Relaxed crystal structures

Ba2Eu(BO3)2 (C2/m), relaxed in r2SCAN:
{"group": "C2/m", "cell": {"a": 9.828, "b": 5.475, "c": 6.904, "beta": 119.88}, "sites": [["Ba", "4i", 0.2068, 0, 0.6846], ["Eu", "2a", 0, 0, 0], ["B", "4i", 0.4472, 0, 0.2533], ["O", "4i", 0.2866, 0, 0.166], ["O", "8j", 0.0289, 0.2816, 0.2929]]}

Ba2Yb(BO3)2 (C2/m), relaxed in r2SCAN:
{"group": "C2/m", "cell": {"a": 9.698, "b": 5.439, "c": 6.715, "beta": 119.8}, "sites": [["Ba", "4i", 0.2101, 0, 0.6854], ["Yb", "2a", 0, 0, 0], ["B", "4i", 0.4382, 0, 0.2432], ["O", "4i", 0.2776, 0, 0.1712], ["O", "8j", 0.0193, 0.2799, 0.2754]]}

Ba2Eu(BO3)2 (Cm), relaxed in r2SCAN:
{"group": "Cm", "cell": {"a": 9.635, "b": 5.351, "c": 7.147, "beta": 117.29}, "sites": [["Ba", "2a", 0, 0, 0], ["Ba", "2a", 0.1931, 0, 0.6695], ["Eu", "2a", 0.7983, 0, 0.3362], ["B", "2a", 0.4664, 0, 0.2739], ["B", "2a", 0.5264, 0, 0.7228], ["O", "2a", 0.3068, 0, 0.1733], ["O", "2a", 0.6846, 0, 0.8557], ["O", "4b", 0.0522, 0.2796, 0.3209], ["O", "4b", 0.9436, 0.2766, 0.6606]]}

BaEu2(BO3)2 (C2), relaxed in r2SCAN:
{"group": "C2", "cell": {"a": 5.469, "b": 9.663, "c": 7.002, "beta": 111.92}, "sites": [["Ba", "2a", 0, 0, 0], ["Eu", "4c", 0.1444, 0.6657, 0.2864], ["B", "2a", 0, 0.333, 0], ["B", "2b", 0, 0.9501, 0.5], ["O", "2a", 0, 0.4775, 0], ["O", "4c", 0.2119, 0.2618, -0.0157], ["O", "2b", 0, 0.8092, 0.5], ["O", "4c", 0.3738, 0.5284, 0.6032]]}

BaEu2(BO3)2 (Cm), relaxed in r2SCAN:
{"group": "Cm", "cell": {"a": 9.627, "b": 5.373, "c": 6.809, "beta": 120.04}, "sites": [["Eu", "2a", 0, 0, 0], ["Ba", "2a", 0.2028, 0, 0.6836], ["Eu", "2a", 0.7922, 0, 0.3149], ["B", "2a", 0.4521, 0, 0.2597], ["B", "2a", 0.543, 0, 0.7443], ["O", "2a", 0.2895, 0, 0.1758], ["O", "2a", 0.7089, 0, 0.8667], ["O", "4b", 0.0373, 0.2798, 0.2989], ["O", "4b", 0.9586, 0.2766, 0.6856]]}
